Relaxed point defects in MgZnAl2Ga2Te2Se6 (P1)

Each is one defect in a periodic cell, named by the atoms that it adds and removes. Nearby atoms may have rearranged, and its site needn't be the most stable one. Unless it was free, the lattice is the bulk crystal's, which may come from another functional.

Al in place of one Mg atom (Al17Ga16Mg7Se48Te16Zn8, charge +1), relaxed in r2SCAN+rVV10:
112
Lattice="8.1857 7.8459 -11.0798 -8.2112 7.8556 -11.0852 -8.0127 8.2528 11.0782" pbc="T T T"
Ga 1.871 13.754 -19.263
Se -0.16 13.842 -17.959
Zn -0.06 11.773 -16.564
Mg -4.06 15.791 -16.612
Al -0.129 15.819 -16.547
Se 1.984 11.908 -15.17
Te -2.217 11.661 -15.058
Se -2.02 15.913 -15.08
Ga 1.954 9.933 -13.765
Ga -6.147 17.991 -13.753
Ga -2.119 13.896 -13.741
Se -4.18 9.835 -12.467
Se 4.027 9.836 -12.464
Se -0.126 9.961 -12.521
Se -0.028 13.765 -12.533
Se -4.177 13.942 -12.443
Se -4.093 17.881 -12.446
Al 8.168 7.848 -11.068
Al -4.276 7.862 -11.098
Al 3.924 7.872 -11.08
Al -0.151 11.875 -11.091
Zn -4.096 11.894 -11.043
Zn 4.084 11.883 -11.031
Al -4.18 15.914 -11.035
Zn -3.997 19.936 -11.043
Se -6.265 7.914 -9.657
Se 2.078 7.96 -9.559
Se -2.063 11.994 -9.637
Se -6.077 15.995 -9.569
Te -2.253 7.763 -9.468
Te 6.062 7.767 -9.505
Te -6.242 11.746 -9.518
Te 1.938 11.753 -9.524
Te -2.111 15.81 -9.465
Te -6.158 19.796 -9.522
Ga 1.942 5.941 -8.215
Ga -2.095 10.036 -8.215
Ga -10.256 10.061 -8.179
Ga -6.163 13.995 -8.204
Ga 2.03 13.992 -8.217
Se -4.205 5.845 -7.005
Se 4.023 5.83 -6.981
Se 4.036 10.035 -6.989
Se -4.169 10.07 -6.96
Se -4.067 13.871 -6.995
Se -4.092 18.13 -6.997
Se -0.11 5.999 -6.905
Se -8.202 9.927 -6.9
Se -0.03 9.921 -6.919
Se -8.217 14.041 -6.902
Se -0.029 14.031 -6.913
Se -8.143 17.982 -6.911
Al 4.01 11.968 -5.557
Mg -12.132 15.99 -5.595
Mg -3.96 16.006 -5.585
Al -4.129 20.034 -5.557
Zn -0.046 3.935 -5.515
Al 3.907 3.923 -5.54
Mg -4.034 7.949 -5.543
Al -0.122 7.969 -5.492
Zn -8.134 11.997 -5.49
Al -4.199 11.992 -5.535
Zn 0.057 11.979 -5.513
Al -8.224 16.018 -5.499
Al -0.029 16.014 -5.53
Se 1.978 4.02 -4.078
Se -6.102 12.107 -4.076
Se 2.093 12.085 -4.104
Te -2.195 3.824 -3.998
Se -1.998 8.06 -3.999
Te -10.297 11.85 -3.997
Te -2.081 11.893 -3.972
Se -10.117 16.108 -4.027
Se -1.914 16.137 -4.041
Te -6.242 7.855 -3.907
Te 1.933 7.854 -3.896
Te -6.152 15.911 -3.925
Ga 2 2.024 -2.709
Ga -2.108 6.043 -2.661
Ga -6.138 10.135 -2.669
Ga -10.208 14.093 -2.69
Ga -2.04 14.146 -2.696
Se -8.134 13.978 -1.451
Se -0.105 1.996 -1.373
Se -0.014 5.855 -1.445
Se -4.072 10.03 -1.373
Se -8.228 10.17 -1.445
Se -0.024 10.228 -1.43
Se -12.274 14.132 -1.386
Se -4.065 14.141 -1.364
Se 0.062 14.098 -1.369
Se -4.153 6.091 -1.346
Mg 0.113 8.04 -0.055
Al -0.139 4 0.045
Mg -8.086 8.046 -0.029
Al -8.256 12.081 -0.014
Zn -3.998 12.076 0.042
Al -0.048 12.106 0.046
Mg -8.007 16.096 -0.016
Al -4.167 8.073 0.05
Se -2.057 4.138 1.464
Se -6.055 8.16 1.524
Te -6.155 11.965 1.542
Se -10.158 12.209 1.451
Se -1.971 12.212 1.467
Te -2.086 7.966 1.61
Ga -10.186 10.236 2.856
Ga -1.993 10.229 2.875
Se -4.061 6.007 4.072
Se -4.089 10.271 4.095
Se -8.12 10.135 4.152
Te -6.145 8.023 7.128

Ga in place of one Zn atom (Al16Ga17Mg8Se48Te16Zn7, charge +1), relaxed in r2SCAN+rVV10:
112
Lattice="8.1857 7.8459 -11.0798 -8.2112 7.8556 -11.0852 -8.0127 8.2528 11.0782" pbc="T T T"
Ga 1.928 13.789 -19.289
Se -0.126 13.84 -17.984
Zn -0.032 11.774 -16.599
Al -0.122 15.815 -16.583
Se 1.992 11.895 -15.18
Te -2.207 11.638 -15.102
Se -2.025 15.899 -15.102
Ga 1.969 9.922 -13.776
Ga -2.083 13.865 -13.806
Se 4.018 9.827 -12.455
Se -0.132 9.957 -12.548
Se -0.028 13.774 -12.549
Se -4.09 17.859 -12.455
Se -4.176 9.867 -12.45
Se -4.17 13.909 -12.446
Al -0.133 11.87 -11.138
Al -4.264 7.858 -11.005
Al 3.934 7.863 -11.042
Ga -4.118 11.888 -11.035
Zn 4.096 11.881 -11.047
Al -4.173 15.93 -11.008
Zn -4.011 19.933 -11.041
Se -2.084 11.978 -9.659
Se -6.158 7.967 -9.556
Se 2.05 7.962 -9.561
Se -6.078 16.003 -9.566
Te -2.178 7.751 -9.47
Te 6.008 7.757 -9.469
Te -6.263 11.764 -9.522
Te 1.921 11.76 -9.534
Te -2.095 15.799 -9.465
Te -6.172 19.814 -9.543
Ga 1.944 5.946 -8.225
Ga -2.11 9.992 -8.181
Ga -6.155 14.033 -8.178
Ga 2.032 14.001 -8.216
Se -4.164 5.82 -7.004
Se 4.037 5.819 -7.012
Se -4.197 10.068 -6.98
Se 4.016 10.07 -6.995
Se -4.063 13.866 -6.997
Se -4.09 18.114 -6.996
Se -0.108 5.998 -6.912
Se -8.234 9.941 -6.915
Se -0.036 9.936 -6.914
Se -8.217 14.034 -6.906
Se -0.012 14.042 -6.894
Se -8.135 17.975 -6.931
Mg -4.039 7.933 -5.566
Mg 4.164 7.942 -5.59
Al 3.995 11.976 -5.553
Mg -3.937 16.002 -5.569
Al -4.114 20.026 -5.561
Zn -0.053 3.939 -5.518
Al -0.114 7.961 -5.498
Zn -8.15 11.985 -5.485
Al -4.202 11.981 -5.534
Zn 0.051 11.989 -5.487
Al -8.222 16.025 -5.504
Al -0.027 16.022 -5.495
Se 1.997 4.068 -4.113
Se -6.111 12.106 -4.088
Se 2.092 12.104 -4.09
Te -2.193 3.81 -3.995
Se -2.002 8.067 -4.024
Te -10.314 11.863 -3.991
Te -2.106 11.858 -3.988
Se -10.117 16.104 -4.032
Se -1.91 16.109 -4.016
Te -6.246 7.859 -3.924
Te 1.968 7.869 -3.929
Te -6.151 15.897 -3.934
Ga 1.94 2.108 -2.717
Ga -2.114 6.05 -2.69
Ga -6.136 10.134 -2.678
Ga 2.058 10.136 -2.677
Ga -10.211 14.098 -2.677
Ga -2.019 14.096 -2.671
Se -0.013 5.926 -1.472
Se -8.23 10.173 -1.46
Se -8.127 13.969 -1.461
Se 0.075 13.965 -1.466
Se -0.114 2.11 -1.448
Se -4.154 6.093 -1.363
Se -4.077 10.029 -1.376
Se -0.027 10.167 -1.447
Se -4.069 14.141 -1.363
Se -12.264 14.165 -1.358
Al -0.17 4.036 -0.051
Mg 0.094 8.049 -0.033
Mg -8.077 8.059 -0.044
Al -4.161 8.071 0.039
Al -8.249 12.077 -0.016
Zn -3.998 12.084 0.039
Al -0.058 12.08 -0.013
Mg -16.198 16.086 -0.04
Mg -7.977 16.091 -0.044
Se -2.037 4.152 1.446
Se -10.157 12.197 1.441
Se -1.961 12.201 1.446
Se -6.055 8.158 1.512
Te -6.157 11.962 1.543
Te -2.097 7.956 1.62
Ga -2.081 2.176 2.86
Ga -10.185 10.237 2.863
Ga -1.989 10.233 2.856
Se -4.064 6.016 4.075
Se -4.084 10.266 4.079
Se -8.121 10.13 4.16
Mg -3.927 8.144 5.49
Al -4.108 12.181 5.5
Te -6.125 8.075 7.162

Zn in place of one Al atom (Al15Ga16Mg8Se48Te16Zn9, charge -1), relaxed in r2SCAN+rVV10:
112
Lattice="8.1857 7.8459 -11.0798 -8.2112 7.8556 -11.0852 -8.0127 8.2528 11.0782" pbc="T T T"
Ga 1.901 13.834 -19.324
Se -0.137 13.828 -17.971
Mg -4.045 15.797 -16.659
Zn -0.054 11.786 -16.577
Al -0.129 15.808 -16.59
Se 1.987 11.886 -15.172
Te -2.206 11.66 -15.074
Se -2.013 15.905 -15.107
Ga -2.121 13.895 -13.759
Ga 1.958 9.925 -13.75
Ga -6.194 9.969 -13.728
Se -4.158 9.858 -12.486
Se -0.125 9.959 -12.519
Se -0.027 13.766 -12.544
Se -4.094 17.877 -12.458
Se 4.021 9.823 -12.449
Se -4.166 13.953 -12.445
Mg -8.126 7.858 -11.088
Zn -4.093 11.853 -11.09
Al -0.167 11.877 -11.094
Mg -8.091 15.905 -11.117
Al -4.176 15.922 -11.051
Zn -4.275 7.864 -11.029
Al 3.937 7.864 -11.029
Zn 4.105 11.881 -11.038
Se 2.043 7.949 -9.568
Se -2.065 12.002 -9.64
Se -6.06 16.008 -9.566
Te 6.015 7.754 -9.477
Se -6.181 7.992 -9.498
Te -6.247 11.762 -9.545
Te 1.941 11.763 -9.539
Te -2.11 15.807 -9.47
Te -6.166 19.824 -9.54
Te -2.197 7.747 -9.446
Ga -2.073 9.999 -8.254
Ga 1.945 5.947 -8.211
Ga -6.164 13.99 -8.227
Ga 2.029 13.991 -8.209
Se -4.189 5.808 -7.006
Se 4.04 5.815 -7
Se -4.161 10.08 -6.992
Se 4.02 10.065 -6.992
Se -4.08 13.875 -6.995
Se -4.086 18.114 -6.986
Se -0.104 5.988 -6.9
Se -8.228 9.928 -6.919
Se -0.021 9.941 -6.907
Se -8.209 14.041 -6.904
Se -0.015 14.046 -6.889
Se -8.141 17.977 -6.909
Mg -4.03 7.941 -5.612
Al -4.191 11.975 -5.558
Mg -12.153 16 -5.552
Mg -3.948 15.994 -5.571
Al -4.124 20.034 -5.56
Zn -0.034 3.938 -5.5
Al 3.907 3.929 -5.546
Al -0.111 7.973 -5.511
Zn -8.145 11.981 -5.506
Zn 0.062 11.981 -5.496
Al 4.008 11.972 -5.547
Al -8.236 16.012 -5.495
Al -0.015 16.027 -5.488
Se 1.995 4.058 -4.107
Se -6.102 12.099 -4.101
Se 2.098 12.098 -4.093
Te -2.198 3.813 -3.998
Se -2.007 8.049 -4.038
Te -10.291 11.856 -4.008
Te -2.1 11.872 -3.99
Se -10.115 16.092 -4.02
Se -1.917 16.101 -4.023
Te -6.233 7.865 -3.943
Te 1.955 7.857 -3.93
Te -6.157 15.91 -3.929
Ga -2.1 6.046 -2.68
Ga -6.136 10.131 -2.687
Ga 2.066 10.129 -2.681
Ga -2.01 14.099 -2.662
Ga -10.261 14.079 -2.648
Se -0.026 10.168 -1.451
Se -8.136 13.971 -1.465
Se -0.106 2.118 -1.446
Se -0.018 5.922 -1.45
Se -4.151 6.095 -1.362
Se -4.078 10.03 -1.374
Se -8.217 10.169 -1.445
Se 0.074 13.974 -1.446
Se -12.299 14.116 -1.406
Se -4.069 14.144 -1.36
Al -0.135 4.02 -0.009
Mg -8.089 8.042 -0.036
Al -4.163 8.069 0.04
Zn -12.205 12.129 -0.009
Al -8.258 12.092 -0.015
Zn -4 12.088 0.043
Al -0.039 12.078 -0.008
Mg -8.042 16.087 -0.002
Se -2.046 4.147 1.45
Se -10.169 12.197 1.434
Se -1.958 12.191 1.444
Se -6.054 8.154 1.514
Te -6.16 11.965 1.545
Te -2.092 7.957 1.613
Ga -2.074 2.173 2.86
Ga -10.189 10.238 2.85
Ga -1.986 10.229 2.866
Se -4.07 6.025 4.09
Se -4.071 10.264 4.099
Se -8.135 10.136 4.165
Te -6.146 8.084 7.17

Zn in place of one Ga atom (Al16Ga15Mg8Se48Te16Zn9, charge -1), relaxed in r2SCAN+rVV10:
112
Lattice="8.1857 7.8459 -11.0798 -8.2112 7.8556 -11.0852 -8.0127 8.2528 11.0782" pbc="T T T"
Ga 1.932 13.792 -19.295
Se -0.115 13.842 -17.977
Zn -0.048 11.779 -16.58
Al -0.123 15.825 -16.581
Se 1.99 11.891 -15.174
Te -2.211 11.669 -15.081
Se -2.016 15.894 -15.11
Ga 1.957 9.913 -13.762
Ga -2.105 13.891 -13.747
Se -0.14 9.96 -12.557
Se -4.183 9.829 -12.456
Se 4.019 9.816 -12.467
Se -0.03 13.763 -12.538
Se -4.094 17.88 -12.454
Se -4.169 13.943 -12.45
Al -0.104 11.86 -11.085
Al -4.255 7.867 -11.045
Al 3.929 7.872 -11.036
Zn -4.088 11.886 -11.044
Zn 4.035 11.875 -11.026
Al -4.166 15.917 -11.042
Zn -4.005 19.936 -11.046
Se -2.05 11.989 -9.653
Se -6.151 7.951 -9.572
Se 2.047 7.96 -9.551
Se -6.063 15.997 -9.573
Te -2.191 7.761 -9.464
Te 6.003 7.757 -9.461
Te -6.257 11.771 -9.546
Te 1.93 11.763 -9.521
Te -2.094 15.804 -9.482
Te -6.171 19.816 -9.544
Ga 1.941 5.941 -8.224
Ga -2.077 10.042 -8.222
Ga -6.166 13.996 -8.207
Zn 2.036 14.019 -8.197
Se -4.169 5.818 -6.99
Se 4.025 5.816 -6.991
Se -4.173 10.074 -6.994
Se 4.03 10.07 -6.97
Se -4.07 13.866 -7.005
Se -4.088 18.112 -6.992
Se -0.102 5.991 -6.894
Se -8.231 9.934 -6.923
Se -0.034 9.938 -6.9
Se -8.225 14.042 -6.912
Se -0.059 14.052 -6.897
Se -8.142 17.979 -6.918
Mg 4.16 7.947 -5.571
Mg -4.035 7.954 -5.575
Al 4.014 12.021 -5.566
Mg -3.93 15.986 -5.573
Al -4.116 20.019 -5.551
Zn -0.034 3.927 -5.498
Al -0.115 7.975 -5.499
Zn -8.163 11.989 -5.501
Al -4.195 11.981 -5.55
Zn 0.039 12.044 -5.519
Al -8.234 16.014 -5.504
Al -0.054 15.97 -5.501
Se 2.005 4.047 -4.087
Se -6.115 12.105 -4.109
Se 2.092 12.098 -4.105
Te -2.193 3.823 -3.992
Se -2.005 8.049 -4.024
Te -10.301 11.853 -3.976
Te -2.112 11.864 -3.984
Se -10.114 16.104 -4.02
Se -1.927 16.121 -3.99
Te -6.24 7.864 -3.928
Te 1.953 7.86 -3.92
Te -6.153 15.896 -3.946
Ga 1.973 2.064 -2.688
Ga -2.121 6.049 -2.658
Ga -6.129 10.145 -2.678
Ga 2.066 10.147 -2.692
Ga -10.203 14.09 -2.68
Ga -2.038 14.098 -2.674
Se -0.018 5.914 -1.46
Se -8.221 10.171 -1.455
Se 0.06 13.966 -1.459
Se -0.11 2.116 -1.444
Se -4.158 6.098 -1.357
Se -4.062 10.04 -1.397
Se -0.018 10.166 -1.447
Se -8.119 13.978 -1.445
Se -12.261 14.146 -1.368
Se -4.084 14.143 -1.35
Al -0.153 4.028 -0.009
Mg -8.031 8.042 -0.025
Mg 0.108 8.04 -0.032
Al -4.205 8.087 0.047
Al -8.246 12.075 -0.014
Zn -4.007 12.077 0.038
Al -0.063 12.077 -0.015
Mg -7.991 16.113 -0.033
Se -2.065 4.143 1.429
Se -10.156 12.196 1.445
Se -1.965 12.193 1.449
Se -6.044 8.191 1.501
Te -2.098 7.961 1.598
Te -6.16 11.951 1.558
Ga -2.088 2.192 2.861
Ga -10.179 10.222 2.858
Ga -1.994 10.216 2.859
Se -4.02 6.015 4.083
Se -4.072 10.257 4.106
Se -8.14 10.12 4.185
Mg -3.932 8.094 5.491
Al -4.107 12.172 5.526
Te -6.146 8.061 7.146
Mg -7.992 8.243 11.045

Mg in place of one Al atom (Al15Ga16Mg9Se48Te16Zn8, charge -1), relaxed in r2SCAN+rVV10:
112
Lattice="8.1857 7.8459 -11.0798 -8.2112 7.8556 -11.0852 -8.0127 8.2528 11.0782" pbc="T T T"
Ga 1.878 13.826 -19.311
Se -0.155 13.819 -17.964
Mg -4.048 15.798 -16.659
Zn -0.059 11.784 -16.575
Al -0.135 15.805 -16.591
Se 1.982 11.886 -15.172
Te -2.207 11.658 -15.08
Se -2.017 15.906 -15.106
Ga 1.954 9.926 -13.751
Ga -2.124 13.893 -13.763
Ga -6.216 10.001 -13.747
Se -4.172 9.936 -12.533
Se -0.129 9.959 -12.521
Se -0.03 13.767 -12.548
Se -4.092 17.861 -12.464
Se 4.016 9.824 -12.45
Se -4.168 13.96 -12.447
Mg -8.16 7.861 -11.08
Mg -4.295 7.858 -11.059
Zn -4.101 11.879 -11.083
Al -0.168 11.879 -11.097
Mg -8.093 15.908 -11.117
Zn -4.017 19.934 -11.086
Al 3.93 7.865 -11.03
Zn 4.103 11.882 -11.039
Al -4.177 15.92 -11.049
Se 2.04 7.951 -9.57
Se -2.065 12.004 -9.643
Se -6.062 16.011 -9.567
Te 5.997 7.753 -9.47
Se -6.251 7.997 -9.454
Te -6.251 11.769 -9.541
Te 1.939 11.766 -9.541
Te -2.111 15.806 -9.468
Te -6.17 19.822 -9.539
Te -2.136 7.74 -9.394
Ga 1.943 5.95 -8.212
Ga -2.055 10.008 -8.246
Ga -6.164 13.996 -8.225
Ga 2.028 13.993 -8.209
Se -4.204 5.807 -7.008
Se 4.039 5.818 -7.003
Se -4.15 10.084 -6.996
Se 4.013 10.064 -6.994
Se -4.079 13.878 -6.996
Se -4.088 18.113 -6.986
Se -0.1 5.991 -6.896
Se -8.23 9.921 -6.926
Se -0.009 9.949 -6.898
Se -8.209 14.041 -6.905
Se -0.015 14.046 -6.886
Se -8.145 17.974 -6.905
Mg -4.032 7.942 -5.618
Al -4.187 11.977 -5.559
Mg -3.949 15.995 -5.569
Al -4.13 20.034 -5.56
Zn -0.044 3.941 -5.51
Al 3.904 3.933 -5.548
Al -0.109 7.976 -5.51
Zn -8.136 11.973 -5.522
Zn 0.066 11.983 -5.49
Al 4.007 11.97 -5.549
Mg -12.154 16.001 -5.549
Al -8.241 16.01 -5.492
Al -0.018 16.028 -5.488
Se 1.98 4.078 -4.124
Se -6.101 12.097 -4.107
Se 2.101 12.103 -4.092
Te -2.202 3.814 -4.001
Se -2.011 8.051 -4.043
Te -10.277 11.826 -4.034
Te -2.098 11.875 -3.988
Se -10.118 16.073 -4.013
Se -1.918 16.105 -4.021
Te -6.235 7.868 -3.947
Te 1.955 7.861 -3.927
Te -6.16 15.91 -3.929
Ga -2.103 6.048 -2.684
Ga -6.137 10.131 -2.688
Ga 2.065 10.133 -2.682
Ga -10.251 14.037 -2.671
Ga -2.012 14.101 -2.661
Se -0.022 5.925 -1.45
Se -0.027 10.171 -1.452
Se -12.299 14.024 -1.459
Se -8.139 13.964 -1.466
Se -0.114 2.125 -1.442
Se -4.152 6.096 -1.363
Se -4.079 10.03 -1.375
Se -8.218 10.167 -1.444
Se 0.072 13.979 -1.444
Se -4.071 14.144 -1.359
Al -0.141 4.026 -0.006
Mg -8.09 8.04 -0.036
Al -4.164 8.07 0.04
Al -8.259 12.088 -0.013
Zn -4.004 12.087 0.043
Al -0.041 12.079 -0.008
Mg -8.036 16.085 -0.008
Se -10.172 12.194 1.436
Se -1.961 12.193 1.442
Se -2.05 4.152 1.453
Se -6.055 8.156 1.514
Te -6.162 11.965 1.548
Te -2.094 7.958 1.614
Ga -2.079 2.175 2.861
Ga -10.19 10.237 2.853
Ga -1.988 10.231 2.866
Se -4.072 6.027 4.093
Se -4.072 10.264 4.102
Se -8.136 10.136 4.165
Te -6.15 8.102 7.173
